Relaxed structures from a DFT study of these cases:
- MoCl5 adsorbed on a full inhibitor layer of butanoic acid (bound by nPrCOOH + OH* → C4H7O2* + H2O; 4.5 per nm²) on amorphous Al2O3 with 7.2 OH per nm²
- the reaction [C4H7O2]* + MoCl5 → Cl* + [C4H7O2]MoCl4* at a full inhibitor layer of butanoic acid (bound by nPrCOOH + OH* → C4H7O2* + H2O; 4.5 per nm²) on amorphous Al2O3 with 7.2 OH per nm²
- the reaction MoCl5 → MoCl4* + Cl* at a full inhibitor layer of butanoic acid (bound by nPrCOOH + OH* → C4H7O2* + H2O; 4.5 per nm²) on amorphous Al2O3 with 7.2 OH per nm²
- the reaction O-H* + MoCl5 → O-MoCl4* + HCl at a full inhibitor layer of butanoic acid (bound by nPrCOOH + OH* → C4H7O2* + H2O; 4.5 per nm²) on amorphous Al2O3 with 7.2 OH per nm²
- MoCl5 adsorbed on a full inhibitor layer of butanoic acid (bound by nPrCOOH + OH* → C4H7O2* + H2O; 4.5 per nm²), less one molecule per cell, on amorphous Al2O3 with 7.2 OH per nm²
- the reaction O-H* + MoCl5 → O-MoCl4* + HCl at a full inhibitor layer of butanoic acid (bound by nPrCOOH + OH* → C4H7O2* + H2O; 4.5 per nm²), less one molecule per cell, on amorphous Al2O3 with 7.2 OH per nm²
- the reaction [C4H7O2]* + MoCl5 → Cl* + [C4H7O2]MoCl4* at a full inhibitor layer of butanoic acid (bound by nPrCOOH + OH* → C4H7O2* + H2O; 4.5 per nm²), less one molecule per cell, on amorphous Al2O3 with 7.2 OH per nm²
- the reaction MoCl5 → MoCl4* + Cl* at a full inhibitor layer of butanoic acid (bound by nPrCOOH + OH* → C4H7O2* + H2O; 4.5 per nm²), less one molecule per cell, on amorphous Al2O3 with 7.2 OH per nm²

They can include metastable forms and reference structures, such as a clean host or a free molecule. Learned potentials proposed many of the starting structures, and made any amorphous part.

A slab (Al36C20H44O66), relaxed in r2SCAN+rVV10 with the first 52 atoms held:
166
Lattice="10.3634 0 0 -0.0736 10.699 0 0 0 30" pbc="T T F"
H 0.559 4.656 6
H 9.607 0.713 6.199
H 5.632 10.403 6.731
O 0.467 5.129 6.829
O 9.748 10.666 6.761
H 9.216 6.821 7.071
O 5.081 10.394 7.52
H 5.85 3.325 7.611
H 1.074 0.032 7.696
O 8.667 6.339 7.703
O 9.895 2.857 7.856
O 7.309 9.059 7.923
O 7.394 1.112 8.008
O 5.21 2.731 8.013
O 2.407 3.369 8.13
Al 9.449 4.684 8.081
Al 1.776 5.05 8.104
O 2.843 6.349 8.106
Al 8.641 10.293 8.097
O 1.708 0.529 8.281
Al 1.059 2.227 8.485
Al 5.694 1.061 8.626
O 7.882 4.029 8.639
O 9.609 8.793 8.656
Al 8.473 2.212 8.85
Al 5.698 9.097 8.78
Al 8.071 7.672 8.858
O 3.776 9.044 9.201
Al 3.864 3.176 9.336
O 0.419 4.942 9.326
O 9.387 0.712 9.424
Al 3.141 7.388 9.432
O 4.031 1.361 9.509
O 6.329 7.542 9.528
Al 2.936 10.63 9.5
O 5.972 10.427 9.972
Al 6.879 4.149 10.114
O 0.801 2.328 10.245
O 5.134 4.168 10.174
Al 10.305 8.272 10.16
O 1.593 7.613 10.329
O 9.011 7.104 10.36
O 7.605 2.534 10.503
O 2.728 4.054 10.619
Al 0.226 0.58 10.739
O 4.096 6.629 10.674
Al 0.954 4.024 10.781
O 1.936 10.629 10.955
O 7.274 5.504 11.122
Al 5.875 6.843 11.183
O 9.971 9.604 11.252
Al 4.009 4.947 11.604
Al 8.875 5.951 11.715
Al 5.923 10.124 11.651
O 10.061 4.588 11.945
Al 8.062 1.809 12.1
Al 1.996 7.286 12.073
O 6.401 8.423 12.181
O 9.779 1.291 12.27
O 2.472 5.654 12.545
O 4.403 10.498 12.514
O 6.958 0.524 12.564
O 5.238 5.96 12.61
O 0.29 7.466 12.679
Al 2.539 10.391 12.674
O 4.487 3.573 12.767
Al 10.087 9.171 12.904
O 2.745 8.532 13.067
O 2.317 1.441 13.184
O 7.613 3.131 13.159
O 8.631 5.979 13.547
O 0.883 10.229 13.574
Al 5.998 3.298 13.737
Al 3.502 2.521 13.757
Al 9.702 4.397 13.783
Al 7.101 8.444 13.849
Al 0.471 1.222 13.863
O 8.848 8.618 14.012
Al 5.26 0.144 14.098
O 0.241 2.946 14.308
Al 2.28 5.396 14.273
Al 5.146 6.122 14.308
Al 10.028 7.087 14.444
O 5.05 1.864 14.456
O 0.586 5.548 14.541
H 1.597 3.36 14.708
O 2.584 3.71 14.748
O 6.572 9.897 14.75
O 3.511 6.554 14.839
O 6.519 7.1 14.807
O 5.99 4.653 14.888
Al 2.845 8.336 14.94
O 3.824 9.935 14.972
O 9.188 1.032 15.055
Al 7.56 5.557 15.184
O 1.041 8.073 15.24
O 8.715 4.195 15.32
O 1.565 1.117 15.706
Al 7.885 10.665 15.659
Al 9.423 2.659 15.805
O 9.046 6.78 16.033
H 3.918 10.145 15.962
H 0.762 8.495 16.094
O 6.843 0.99 16.673
C 1.473 1.834 16.723
O 3.15 8.177 16.784
O 8.586 9.566 16.829
O 0.45 2.578 16.975
O 7.489 5.767 17.119
C 8.607 6.338 17.16
O 8.274 2.562 17.299
H 3.458 1.408 17.364
C 7.179 1.963 17.423
H 0.982 6.621 17.462
O 4.292 9.966 17.469
C 3.933 8.783 17.602
O 0.276 9.203 17.596
C 9.514 9.669 17.74
C 2.551 1.857 17.764
H 0.504 4.951 17.761
H 2.74 2.902 18.032
H 5.403 2.901 17.963
C 0.502 5.959 18.185
C 9.418 6.409 18.404
H 6.501 8.458 18.4
C 6.222 2.39 18.487
H 4.475 6.918 18.452
H 1.833 0.064 18.682
H 9.443 0.744 18.84
H 9.416 7.439 18.769
C 4.448 7.966 18.763
H 5.772 1.487 18.907
C 2.079 1.08 18.998
H 7.205 4.197 19.047
C 9.107 10.389 19.007
H 8.018 10.353 19.094
H 8.918 5.792 19.153
H 2.307 5.656 19.34
C 5.815 8.424 19.254
H 1.154 1.541 19.36
C 6.836 3.298 19.543
C 1.276 5.978 19.494
H 3.708 8.028 19.571
H 5.74 9.451 19.623
H 4.011 0.53 19.783
H 6.492 6.49 19.948
H 1.301 6.988 19.913
H 7.709 2.802 19.98
C 3.107 1.042 20.115
H 0.491 9.849 20.133
H 4.961 4.155 20.221
H 0.824 5.313 20.235
C 6.367 7.505 20.334
C 9.775 9.896 20.284
H 3.379 2.049 20.438
H 9.45 8.872 20.494
C 5.845 3.663 20.637
H 7.339 7.848 20.695
H 2.717 0.507 20.985
H 5.506 2.777 21.178
H 5.693 7.452 21.193
H 9.881 1.11 21.301
H 6.292 4.346 21.361
C 9.514 0.094 21.468
H 8.433 0.154 21.623
H 9.89 10.422 22.39

A slab (Al36C20H44O66), relaxed in r2SCAN+rVV10 with the first 52 atoms held:
166
Lattice="10.3634 0 0 -0.0736 10.699 0 0 0 30" pbc="T T F"
H 0.559 4.656 6
H 9.607 0.713 6.199
H 5.632 10.403 6.731
O 0.467 5.129 6.829
O 9.748 10.666 6.761
H 9.216 6.821 7.071
O 5.081 10.394 7.52
H 5.85 3.325 7.611
H 1.074 0.032 7.696
O 8.667 6.339 7.703
O 9.895 2.857 7.856
O 7.309 9.059 7.923
O 7.394 1.112 8.008
O 5.21 2.731 8.013
O 2.407 3.369 8.13
Al 9.449 4.684 8.081
Al 1.776 5.05 8.104
O 2.843 6.349 8.106
Al 8.641 10.293 8.097
O 1.708 0.529 8.281
Al 1.059 2.227 8.485
Al 5.694 1.061 8.626
O 7.882 4.029 8.639
O 9.609 8.793 8.656
Al 8.473 2.212 8.85
Al 5.698 9.097 8.78
Al 8.071 7.672 8.858
O 3.776 9.044 9.201
Al 3.864 3.176 9.336
O 0.419 4.942 9.326
O 9.387 0.712 9.424
Al 3.141 7.388 9.432
O 4.031 1.361 9.509
O 6.329 7.542 9.528
Al 2.936 10.63 9.5
O 5.972 10.427 9.972
Al 6.879 4.149 10.114
O 0.801 2.328 10.245
O 5.134 4.168 10.174
Al 10.305 8.272 10.16
O 1.593 7.613 10.329
O 9.011 7.104 10.36
O 7.605 2.534 10.503
O 2.728 4.054 10.619
Al 0.226 0.58 10.739
O 4.096 6.629 10.674
Al 0.954 4.024 10.781
O 1.936 10.629 10.955
O 7.274 5.504 11.122
Al 5.875 6.843 11.183
O 9.971 9.604 11.252
Al 4.009 4.947 11.604
Al 8.877 5.946 11.707
Al 5.924 10.131 11.66
O 10.058 4.579 11.942
Al 8.073 1.81 12.095
Al 1.998 7.287 12.071
O 6.391 8.416 12.178
O 9.79 1.294 12.272
O 6.989 0.519 12.538
O 2.474 5.655 12.547
O 4.402 10.492 12.546
O 5.236 5.96 12.616
O 0.285 7.461 12.66
Al 2.532 10.386 12.671
O 4.491 3.579 12.78
Al 10.079 9.172 12.902
O 2.743 8.529 13.075
O 2.319 1.429 13.204
O 7.623 3.13 13.164
O 8.627 5.971 13.533
O 0.88 10.224 13.571
Al 6.005 3.292 13.746
Al 3.503 2.518 13.758
Al 9.681 4.376 13.776
Al 7.092 8.429 13.843
Al 0.462 1.212 13.876
O 8.839 8.616 14.004
Al 5.223 0.119 14.148
O 0.22 2.933 14.318
Al 2.275 5.383 14.27
Al 5.143 6.112 14.315
Al 10.025 7.07 14.402
O 5.043 1.857 14.458
O 0.581 5.532 14.533
H 1.588 3.346 14.718
O 6.564 9.884 14.721
O 2.574 3.698 14.751
O 6.511 7.092 14.823
O 6 4.651 14.912
O 3.505 6.54 14.855
Al 2.831 8.314 14.951
O 3.855 9.868 15.047
O 9.172 1.006 15.065
Al 7.568 5.58 15.204
O 1.015 8.071 15.203
O 8.705 4.193 15.323
O 1.5 1.1 15.719
Al 7.867 10.636 15.657
Al 9.385 2.639 15.812
O 9.009 6.792 15.943
H 0.719 8.546 16.015
H 4.008 10.005 16.054
O 6.763 0.988 16.573
C 1.394 1.79 16.753
O 2.982 8.134 16.821
O 8.344 9.546 16.934
O 0.399 2.576 16.991
C 8.853 6.188 17.085
C 7.034 2.017 17.271
O 8.18 2.534 17.278
H 5.388 3.238 17.274
H 0.363 5.432 17.336
O 7.721 5.694 17.257
H 3.306 1.201 17.439
O 0.117 9.245 17.518
O 4.214 9.845 17.552
C 3.589 8.783 17.743
C 2.443 1.742 17.818
C 9.288 9.327 17.798
C 5.907 2.634 18.034
H 2.734 2.774 18.046
C 10.032 6.007 17.969
H 0.166 6.972 18.108
H 5.213 1.839 18.307
H 1.606 0.046 18.819
H 4.987 5.166 18.758
H 7.189 4.077 18.948
H 9.312 4.305 19.038
C 1.915 1.06 19.084
H 3.144 7.177 19.072
C 3.502 8.207 19.137
H 8.12 8.219 19.147
C 6.299 3.512 19.214
C 8.767 9.105 19.2
C 9.776 5.266 19.269
H 1.019 1.588 19.426
H 1.412 4.462 19.432
H 5.551 7.643 19.434
H 8.079 9.928 19.428
C 5.189 4.485 19.589
H 2.725 8.781 19.659
H 3.858 0.497 19.842
H 4.256 3.969 19.831
H 5.203 9.312 19.831
H 9.06 5.825 19.881
C 4.812 8.295 19.912
C 0.708 5.041 20.036
H 0.155 8.155 19.997
H 6.556 2.878 20.069
C 2.962 1.019 20.187
H 1.192 5.986 20.296
C 9.818 8.945 20.283
H 0.048 9.861 20.35
H 3.255 2.025 20.495
H 5.47 5.089 20.454
H 0.53 4.491 20.962
H 2.587 0.498 21.071
C 4.636 7.908 21.373
H 4.221 6.902 21.469
H 8.604 7.705 21.586
C 9.191 8.626 21.633
H 5.585 7.931 21.911
H 3.95 8.595 21.875
H 8.519 9.426 21.954
H 9.951 8.498 22.406

A slab (Al36C20Cl5H44MoO66, net moment 1 μB), relaxed in r2SCAN+rVV10 with the first 52 atoms held:
172
Lattice="10.3634 0 0 -0.0736 10.699 0 0 0 32.5" pbc="T T F"
H 0.559 4.656 6
H 9.607 0.713 6.199
H 5.632 10.403 6.731
O 0.467 5.129 6.829
O 9.748 10.666 6.761
H 9.216 6.821 7.071
O 5.081 10.394 7.52
H 5.85 3.325 7.611
H 1.074 0.032 7.696
O 8.667 6.339 7.703
O 9.895 2.857 7.856
O 7.309 9.059 7.923
O 7.394 1.112 8.008
O 5.21 2.731 8.013
O 2.407 3.369 8.13
Al 9.449 4.684 8.081
Al 1.776 5.05 8.104
O 2.843 6.349 8.106
Al 8.641 10.293 8.097
O 1.708 0.529 8.281
Al 1.059 2.227 8.485
Al 5.694 1.061 8.626
O 7.882 4.029 8.639
O 9.609 8.793 8.656
Al 8.473 2.212 8.85
Al 5.698 9.097 8.78
Al 8.071 7.672 8.858
O 3.776 9.044 9.201
Al 3.864 3.176 9.336
O 0.419 4.942 9.326
O 9.387 0.712 9.424
Al 3.141 7.388 9.432
O 4.031 1.361 9.509
O 6.329 7.542 9.528
Al 2.936 10.63 9.5
O 5.972 10.427 9.972
Al 6.879 4.149 10.114
O 0.801 2.328 10.245
O 5.134 4.168 10.174
Al 10.305 8.272 10.16
O 1.593 7.613 10.329
O 9.011 7.104 10.36
O 7.605 2.534 10.503
O 2.728 4.054 10.619
Al 0.226 0.58 10.739
O 4.096 6.629 10.674
Al 0.954 4.024 10.781
O 1.936 10.629 10.955
O 7.274 5.504 11.122
Al 5.875 6.843 11.183
O 9.971 9.604 11.252
Al 4.009 4.947 11.604
Al 8.885 5.948 11.718
Al 5.921 10.133 11.652
O 10.054 4.572 11.956
Al 8.086 1.802 12.096
Al 1.99 7.277 12.06
O 6.393 8.415 12.168
O 9.798 1.297 12.271
O 6.965 0.536 12.546
O 2.471 5.648 12.537
O 4.399 10.502 12.515
O 5.227 5.971 12.608
O 0.267 7.443 12.64
Al 2.53 10.396 12.684
O 4.489 3.556 12.763
Al 10.082 9.162 12.903
O 2.738 8.53 13.042
O 7.674 3.129 13.177
O 2.309 1.431 13.252
O 8.621 5.967 13.573
O 0.864 10.231 13.583
Al 6.024 3.266 13.701
Al 3.516 2.511 13.78
Al 9.661 4.353 13.805
Al 7.089 8.403 13.824
Al 0.439 1.216 13.903
O 8.835 8.584 13.998
Al 5.237 0.118 14.113
Al 2.275 5.377 14.256
Al 5.145 6.107 14.306
O 0.157 2.91 14.397
Al 10.015 7.058 14.4
O 5.078 1.85 14.458
O 0.579 5.53 14.504
O 6.543 9.837 14.709
H 1.622 3.328 14.804
O 2.581 3.698 14.763
O 6.016 4.64 14.799
O 3.504 6.542 14.834
O 6.528 7.078 14.831
Al 2.851 8.33 14.906
O 9.041 0.979 15
O 3.793 9.94 14.963
O 1.016 8.089 15.142
Al 7.557 5.566 15.211
O 8.688 4.227 15.392
Al 7.856 10.533 15.672
Al 9.183 2.586 15.794
O 1.441 1.096 15.853
H 0.745 8.654 15.919
H 3.836 10.167 15.975
O 9.046 6.714 16.088
H 0.83 4.676 16.594
O 6.768 0.61 16.824
O 3.066 8.193 16.752
O 8.721 9.478 16.761
C 1.096 1.603 16.943
H 1.215 7.089 17.008
O 0.011 2.274 17.1
O 7.821 2.527 17.129
C 9.498 6.698 17.301
Cl 6.356 5.244 17.43
H 3.064 5.651 17.431
O 0.463 9.359 17.411
C 6.925 1.709 17.451
O 3.901 10.135 17.451
C 0.988 5.052 17.601
C 0.564 6.518 17.655
C 3.408 9.016 17.682
C 9.656 9.641 17.654
H 2.849 3.947 17.824
H 2.934 1.817 17.967
C 2.453 4.946 18.002
C 1.924 1.462 18.195
H 0.34 4.466 18.251
O 8.721 6.83 18.277
H 2.051 0.393 18.358
H 5.076 1.485 18.44
Cl 6.236 8.261 18.364
C 6.039 1.963 18.629
H 0.683 6.89 18.672
H 5.915 3.038 18.757
H 9.163 0.542 18.861
C 9.221 10.159 18.992
H 2.59 5.176 19.061
C 3.14 8.556 19.089
H 1.139 3.192 19.193
H 3.474 7.519 19.175
H 2.049 8.522 19.169
H 8.225 9.763 19.192
C 1.336 2.152 19.421
Mo 7.081 6.401 19.381
H 0.36 1.721 19.641
H 6.687 0.274 19.797
C 6.662 1.361 19.9
H 0.8 10.23 19.912
H 7.695 1.706 19.984
Cl 8.236 4.512 20.016
H 3.477 10.47 19.977
C 3.714 9.427 20.194
H 4.804 9.364 20.187
C 10.161 9.874 20.152
H 10.239 8.79 20.283
H 3.201 2.535 20.448
Cl 5.137 5.816 20.418
C 2.221 2.1 20.655
H 2.374 1.082 21.021
H 4.901 1.322 21.164
C 5.907 1.741 21.163
Cl 7.812 7.558 21.222
H 5.827 2.826 21.262
H 9.727 0.904 21.366
C 9.676 10.514 21.446
H 1.773 2.673 21.469
C 3.194 9.032 21.569
H 2.105 9.108 21.619
H 8.666 10.18 21.695
H 3.465 8.002 21.808
H 6.428 1.361 22.044
H 3.61 9.673 22.348
H -0.036 10.257 22.283

A slab (Al36C20Cl5H44MoO66, net moment 1 μB), relaxed in r2SCAN+rVV10 with the first 52 atoms held:
172
Lattice="10.3634 0 0 -0.0736 10.699 0 0 0 32.5" pbc="T T F"
H 0.559 4.656 6
H 9.607 0.713 6.199
H 5.632 10.403 6.731
O 0.467 5.129 6.829
O 9.748 10.666 6.761
H 9.216 6.821 7.071
O 5.081 10.394 7.52
H 5.85 3.325 7.611
H 1.074 0.032 7.696
O 8.667 6.339 7.703
O 9.895 2.857 7.856
O 7.309 9.059 7.923
O 7.394 1.112 8.008
O 5.21 2.731 8.013
O 2.407 3.369 8.13
Al 9.449 4.684 8.081
Al 1.776 5.05 8.104
O 2.843 6.349 8.106
Al 8.641 10.293 8.097
O 1.708 0.529 8.281
Al 1.059 2.227 8.485
Al 5.694 1.061 8.626
O 7.882 4.029 8.639
O 9.609 8.793 8.656
Al 8.473 2.212 8.85
Al 5.698 9.097 8.78
Al 8.071 7.672 8.858
O 3.776 9.044 9.201
Al 3.864 3.176 9.336
O 0.419 4.942 9.326
O 9.387 0.712 9.424
Al 3.141 7.388 9.432
O 4.031 1.361 9.509
O 6.329 7.542 9.528
Al 2.936 10.63 9.5
O 5.972 10.427 9.972
Al 6.879 4.149 10.114
O 0.801 2.328 10.245
O 5.134 4.168 10.174
Al 10.305 8.272 10.16
O 1.593 7.613 10.329
O 9.011 7.104 10.36
O 7.605 2.534 10.503
O 2.728 4.054 10.619
Al 0.226 0.58 10.739
O 4.096 6.629 10.674
Al 0.954 4.024 10.781
O 1.936 10.629 10.955
O 7.274 5.504 11.122
Al 5.875 6.843 11.183
O 9.971 9.604 11.252
Al 4.009 4.947 11.604
Al 5.911 10.128 11.646
Al 8.879 5.95 11.71
O 10.049 4.579 11.941
Al 8.069 1.798 12.103
Al 2.001 7.285 12.064
O 6.397 8.423 12.171
O 9.779 1.279 12.268
O 2.48 5.654 12.539
O 4.399 10.513 12.498
O 6.928 0.54 12.571
O 5.231 5.972 12.611
O 0.284 7.462 12.649
Al 2.541 10.397 12.694
O 4.481 3.567 12.78
Al 10.089 9.173 12.902
O 2.751 8.531 13.049
O 7.656 3.126 13.18
O 2.309 1.434 13.256
O 8.623 5.987 13.55
O 0.873 10.228 13.59
Al 6.016 3.286 13.721
Al 3.513 2.513 13.793
Al 9.67 4.374 13.783
Al 7.1 8.422 13.828
Al 0.435 1.212 13.902
O 8.846 8.598 14.001
Al 5.291 0.14 14.08
O 0.147 2.916 14.345
Al 2.281 5.386 14.259
Al 5.148 6.119 14.311
Al 10.034 7.067 14.393
O 5.082 1.861 14.47
O 0.58 5.524 14.479
O 6.58 9.854 14.739
H 1.602 3.342 14.781
O 2.567 3.701 14.773
O 6.018 4.658 14.825
O 3.512 6.544 14.849
O 6.533 7.094 14.824
Al 2.875 8.343 14.923
O 3.824 9.954 14.924
O 9.054 0.984 14.997
Al 7.565 5.59 15.193
O 1.059 8.046 15.181
O 8.691 4.252 15.362
Al 9.168 2.61 15.743
Al 7.928 10.5 15.702
O 1.385 1.102 15.846
H 3.867 10.21 15.933
O 9.057 6.727 16.06
H 0.818 8.449 16.069
H 1.256 6.421 16.686
O 8.91 9.467 16.717
O 3.137 8.243 16.781
O 6.899 0.534 16.934
C 1.106 1.733 16.89
O 0.059 2.471 17.018
H 0.478 4.884 16.977
O 7.81 2.544 17.064
C 9.592 6.498 17.222
C 0.579 5.908 17.365
O 3.948 10.232 17.385
C 6.983 1.687 17.467
Cl 6.424 5.347 17.499
O 0.522 8.991 17.56
C 3.495 9.107 17.669
C 9.786 9.536 17.672
H 2.939 2.155 17.832
C 1.983 1.693 18.11
H 3.213 6.079 18.079
H 2.655 4.422 18.205
H 2.237 0.649 18.295
O 8.953 6.763 18.266
H 5.135 1.489 18.459
Cl 6.466 8.325 18.529
C 6.099 1.971 18.636
H 9.37 0.618 18.68
H 5.977 3.05 18.736
C 2.604 5.403 18.682
C 1.169 5.906 18.761
C 9.396 10.252 18.931
H 1.058 3.382 19.034
C 3.305 8.712 19.108
H 1.141 6.919 19.164
H 2.227 8.568 19.22
H 8.385 9.923 19.182
C 1.362 2.38 19.32
H 3.756 7.729 19.26
H 0.568 5.291 19.434
Mo 7.335 6.418 19.442
H 0.431 1.875 19.581
H 3.052 5.317 19.669
H 6.737 0.305 19.844
H 3.498 0 19.9
C 6.722 1.395 19.919
Cl 8.343 4.413 19.948
H 0.963 10.435 19.866
H 7.761 1.724 19.994
C 3.81 9.706 20.137
H 4.896 9.786 20.069
C -0.027 10.045 20.107
H 3.242 2.878 20.283
H 0.099 8.971 20.264
C 2.271 2.445 20.536
Cl 5.47 5.956 20.664
H 2.447 1.458 20.969
H 4.939 1.464 21.15
C 5.968 1.824 21.167
Cl 8.328 7.483 21.208
H 9.785 1.074 21.278
H 5.944 2.913 21.253
H 1.825 3.067 21.315
C 9.812 10.689 21.383
C 3.411 9.306 21.551
H 8.829 10.292 21.646
H 2.325 9.235 21.65
H 3.832 8.333 21.815
H 6.45 1.425 22.062
H 0.12 10.501 22.223
H 3.768 10.032 22.286

A slab (Al36C20H44O66), relaxed in r2SCAN+rVV10 with the first 52 atoms held:
166
Lattice="10.3634 0 0 -0.0736 10.699 0 0 0 30" pbc="T T F"
H 0.559 4.656 6
H 9.607 0.713 6.199
H 5.632 10.403 6.731
O 0.467 5.129 6.829
O 9.748 10.666 6.761
H 9.216 6.821 7.071
O 5.081 10.394 7.52
H 5.85 3.325 7.611
H 1.074 0.032 7.696
O 8.667 6.339 7.703
O 9.895 2.857 7.856
O 7.309 9.059 7.923
O 7.394 1.112 8.008
O 5.21 2.731 8.013
O 2.407 3.369 8.13
Al 9.449 4.684 8.081
Al 1.776 5.05 8.104
O 2.843 6.349 8.106
Al 8.641 10.293 8.097
O 1.708 0.529 8.281
Al 1.059 2.227 8.485
Al 5.694 1.061 8.626
O 7.882 4.029 8.639
O 9.609 8.793 8.656
Al 8.473 2.212 8.85
Al 5.698 9.097 8.78
Al 8.071 7.672 8.858
O 3.776 9.044 9.201
Al 3.864 3.176 9.336
O 0.419 4.942 9.326
O 9.387 0.712 9.424
Al 3.141 7.388 9.432
O 4.031 1.361 9.509
O 6.329 7.542 9.528
Al 2.936 10.63 9.5
O 5.972 10.427 9.972
Al 6.879 4.149 10.114
O 0.801 2.328 10.245
O 5.134 4.168 10.174
Al 10.305 8.272 10.16
O 1.593 7.613 10.329
O 9.011 7.104 10.36
O 7.605 2.534 10.503
O 2.728 4.054 10.619
Al 0.226 0.58 10.739
O 4.096 6.629 10.674
Al 0.954 4.024 10.781
O 1.936 10.629 10.955
O 7.274 5.504 11.122
Al 5.875 6.843 11.183
O 9.971 9.604 11.252
Al 4.009 4.947 11.604
Al 8.877 5.947 11.707
Al 5.924 10.131 11.66
O 10.058 4.579 11.941
Al 8.073 1.809 12.095
Al 1.998 7.286 12.071
O 6.392 8.416 12.178
O 9.79 1.294 12.272
O 6.99 0.518 12.538
O 2.473 5.655 12.547
O 4.402 10.493 12.545
O 5.237 5.96 12.616
O 0.285 7.462 12.66
Al 2.532 10.387 12.671
O 4.49 3.58 12.781
Al 10.079 9.173 12.902
O 2.743 8.529 13.074
O 2.319 1.43 13.204
O 7.623 3.13 13.164
O 8.626 5.972 13.532
O 0.88 10.224 13.572
Al 6.005 3.292 13.747
Al 3.503 2.519 13.759
Al 9.68 4.376 13.775
Al 7.092 8.43 13.843
Al 0.463 1.213 13.876
O 8.839 8.617 14.004
Al 5.224 0.119 14.148
O 0.218 2.933 14.318
Al 2.275 5.383 14.27
Al 5.143 6.112 14.315
Al 10.025 7.071 14.402
O 5.045 1.857 14.457
O 0.58 5.532 14.532
H 1.587 3.345 14.721
O 6.564 9.884 14.721
O 2.574 3.698 14.752
O 6.51 7.093 14.823
O 6 4.651 14.913
O 3.505 6.541 14.854
Al 2.83 8.315 14.95
O 3.853 9.87 15.045
O 9.17 1.004 15.065
Al 7.568 5.581 15.205
O 1.014 8.07 15.203
O 8.704 4.194 15.321
O 1.503 1.103 15.722
Al 7.867 10.634 15.66
Al 9.381 2.639 15.809
O 9.008 6.792 15.943
H 0.719 8.543 16.017
H 4.008 10.005 16.052
O 6.76 0.98 16.581
C 1.387 1.787 16.759
O 2.98 8.136 16.819
O 8.346 9.545 16.939
O 0.391 2.575 16.991
C 8.856 6.184 17.084
C 7.03 2.014 17.271
O 8.174 2.535 17.27
H 5.398 3.252 17.271
H 0.37 5.435 17.319
O 7.724 5.692 17.259
H 3.271 1.153 17.494
O 0.119 9.241 17.521
O 4.216 9.845 17.548
C 3.586 8.786 17.741
C 2.418 1.732 17.84
C 9.29 9.323 17.801
C 5.905 2.638 18.032
H 2.738 2.76 18.045
C 10.039 6 17.96
H 0.169 6.967 18.107
H 5.2 1.85 18.299
H 5.035 5.19 18.738
H 1.505 0.094 18.867
H 7.212 4.05 18.95
H 9.337 4.284 19.018
C 1.849 1.103 19.115
H 3.151 7.179 19.068
C 3.49 8.215 19.134
H 8.107 8.226 19.147
C 6.306 3.51 19.213
C 8.769 9.101 19.203
C 9.795 5.246 19.255
H 0.97 1.673 19.432
H 1.44 4.458 19.393
H 8.097 9.934 19.438
H 5.545 7.69 19.461
C 5.222 4.515 19.577
H 2.695 8.777 19.643
H 4.276 4.028 19.832
H 3.764 0.491 19.912
H 9.08 5.795 19.878
C 4.787 8.325 19.93
H 5.161 9.349 19.861
C 0.736 5.023 20.01
H 0.147 8.122 19.993
H 6.541 2.873 20.072
C 2.88 1.048 20.232
H 1.213 5.97 20.278
C 9.82 8.918 20.284
H 5.523 5.123 20.432
H 0.061 9.826 20.358
H 3.2 2.051 20.525
H 0.572 4.459 20.93
H 2.474 0.557 21.12
C 4.593 7.925 21.385
H 4.198 6.909 21.466
H 8.605 7.677 21.586
C 9.191 8.598 21.633
H 5.533 7.963 21.941
H 3.885 8.594 21.88
H 8.518 9.397 21.953
H 9.951 8.472 22.406
